Relaxed surfaces of InSnBi (P63/mmc)

Miller indices refer to the conventional cell with roughly a = 5.7 Å, c = 6.2 Å. A slab's termination, or an adsorbate's site, needn't be the most stable one. Unless it was free, the lattice is the bulk crystal's, which may come from another functional.

A (0001) slab (6 Bi, 6 In and 6 Sn atoms), relaxed in r2SCAN+rVV10:
18
Lattice="5.6505 0 0 -2.8253 4.8935 0 0 0 29.9841" pbc="T T F"
Bi 0 3.262 6.916
In 2.825 1.631 7.374
Sn 0 0 7.467
In 0 3.262 9.984
Sn 0 0 10.446
Bi 2.825 1.631 10.488
Sn 0 0 13.446
Bi 0 3.262 13.369
In 2.825 1.631 13.597
In 0 3.262 16.387
Sn 0 0 16.538
Bi 2.825 1.631 16.616
Sn 0 0 19.538
Bi 0 3.262 19.496
In 2.825 1.631 20
Sn 0 0 22.517
In 0 3.262 22.61
Bi 2.825 1.631 23.068

A (11-20) slab (10 Bi, 10 In and 10 Sn atoms), relaxed in r2SCAN+rVV10:
30
Lattice="6.2096 0 0 0 9.787 0 0 0 25.7611" pbc="T T F"
Bi 4.657 3.179 7.115
Bi 1.552 6.608 7.115
Sn 4.657 0.005 7.333
Sn 1.552 9.782 7.333
In 1.552 3.227 7.385
In 4.657 6.56 7.385
In 4.657 1.682 9.912
In 1.552 8.105 9.912
Sn 4.657 4.787 9.953
Sn 1.552 5 9.953
Bi 1.552 1.586 10.221
Bi 4.657 8.202 10.221
Sn 4.657 0.117 12.881
In 1.552 3.335 12.881
Bi 4.657 3.296 12.881
Bi 1.552 6.491 12.881
In 4.657 6.452 12.881
Sn 1.552 9.67 12.881
Bi 1.552 1.586 15.54
Bi 4.657 8.202 15.54
In 4.657 1.682 15.849
Sn 4.657 4.787 15.808
Sn 1.552 5 15.808
In 1.552 8.105 15.849
Sn 4.657 0.005 18.428
In 1.552 3.227 18.376
In 4.657 6.56 18.376
Sn 1.552 9.782 18.428
Bi 4.657 3.179 18.646
Bi 1.552 6.608 18.646

A (10-10) slab (12 Bi, 12 In and 12 Sn atoms), relaxed in r2SCAN+rVV10:
36
Lattice="6.2096 0 0 0 11.3011 0 0 0 29.1405" pbc="T T F"
Sn 1.552 0.153 7.193
Sn 4.657 0.087 7.585
Bi 1.552 2.841 8.696
Bi 1.552 8.812 8.808
In 4.657 2.819 8.904
In 4.657 8.666 8.866
Bi 4.657 5.826 10.127
In 1.552 0.166 10.398
In 1.552 5.663 10.567
Bi 4.657 0.044 10.756
Sn 1.552 2.907 11.901
Sn 4.657 3.039 11.99
Sn 1.552 8.459 11.966
Sn 4.657 8.372 12.074
In 4.657 5.701 13.642
Bi 1.552 11.163 13.655
Bi 1.552 5.708 13.915
In 4.657 11.285 13.876
Bi 4.657 2.768 15.225
In 1.552 8.492 15.265
In 1.552 2.775 15.498
Bi 4.657 8.614 15.486
Sn 1.552 0.104 17.066
Sn 4.657 0.017 17.175
Sn 1.552 5.437 17.151
Sn 4.657 5.569 17.239
Bi 1.552 8.432 18.384
In 4.657 2.813 18.574
In 4.657 8.31 18.742
Bi 1.552 2.65 19.014
In 1.552 5.657 20.236
Bi 4.657 10.965 20.333
In 1.552 11.11 20.275
Bi 4.657 5.635 20.445
Sn 1.552 8.389 21.555
Sn 4.657 8.322 21.947

A (21-30) slab (24 Bi, 24 In and 24 Sn atoms), relaxed in r2SCAN+rVV10 with the first 28 atoms held:
72
Lattice="6.2096 0 0 0 29.8998 0 0 0 25.5574" pbc="T T F"
Sn 1.552 10.679 10.929
Sn 4.657 10.679 10.929
Sn 1.552 25.628 10.929
Sn 4.657 25.628 10.929
In 1.552 7.475 11.546
Bi 4.657 7.475 11.546
In 1.552 22.425 11.546
Bi 4.657 22.425 11.546
Bi 1.552 4.271 12.162
In 4.657 4.271 12.162
Bi 1.552 19.221 12.162
In 4.657 19.221 12.162
Sn 1.552 1.068 12.779
Sn 4.657 1.068 12.779
Sn 1.552 16.018 12.779
Sn 4.657 16.018 12.779
In 1.552 12.814 13.395
Bi 4.657 12.814 13.395
In 1.552 27.764 13.395
Bi 4.657 27.764 13.395
Bi 1.552 9.611 14.012
In 4.657 9.611 14.012
Bi 1.552 24.561 14.012
In 4.657 24.561 14.012
Sn 1.552 6.407 14.628
Sn 4.657 6.407 14.628
Sn 1.552 21.357 14.628
Sn 4.657 21.357 14.628
Sn 1.552 29.738 7.352
Sn 4.657 29.684 7.453
Bi 4.657 26.52 7.924
In 1.552 26.748 7.902
Bi 4.657 11.684 8.002
In 1.552 11.667 8.058
In 4.657 8.51 8.429
In 4.657 23.345 8.448
Bi 1.552 8.399 8.588
Bi 1.552 23.485 8.583
Sn 1.552 5.225 9.129
Sn 1.552 20.271 9.14
In 1.552 2.216 9.186
Sn 4.657 5.379 9.165
Sn 4.657 20.341 9.168
In 1.552 17.187 9.606
Bi 4.657 17.114 9.748
Bi 4.657 2.193 9.75
In 4.657 13.96 10.143
In 4.657 28.807 10.291
Bi 1.552 14.022 10.367
Bi 1.552 28.906 10.365
Bi 4.657 3.063 15.19
Bi 4.657 18.079 15.193
In 1.552 18.179 15.266
In 1.552 3.126 15.414
Bi 1.552 14.893 15.807
Bi 1.552 29.871 15.809
In 4.657 29.799 15.951
Sn 1.552 11.707 16.393
Sn 4.657 11.86 16.429
In 4.657 14.869 16.371
Sn 1.552 26.645 16.389
Sn 4.657 26.715 16.417
Bi 4.657 8.687 16.969
Bi 4.657 23.5 16.974
In 1.552 8.575 17.129
In 1.552 23.641 17.109
In 4.657 5.418 17.499
Bi 1.552 5.402 17.555
Bi 1.552 20.466 17.634
In 4.657 20.238 17.656
Sn 1.552 17.302 18.104
Sn 4.657 17.248 18.205
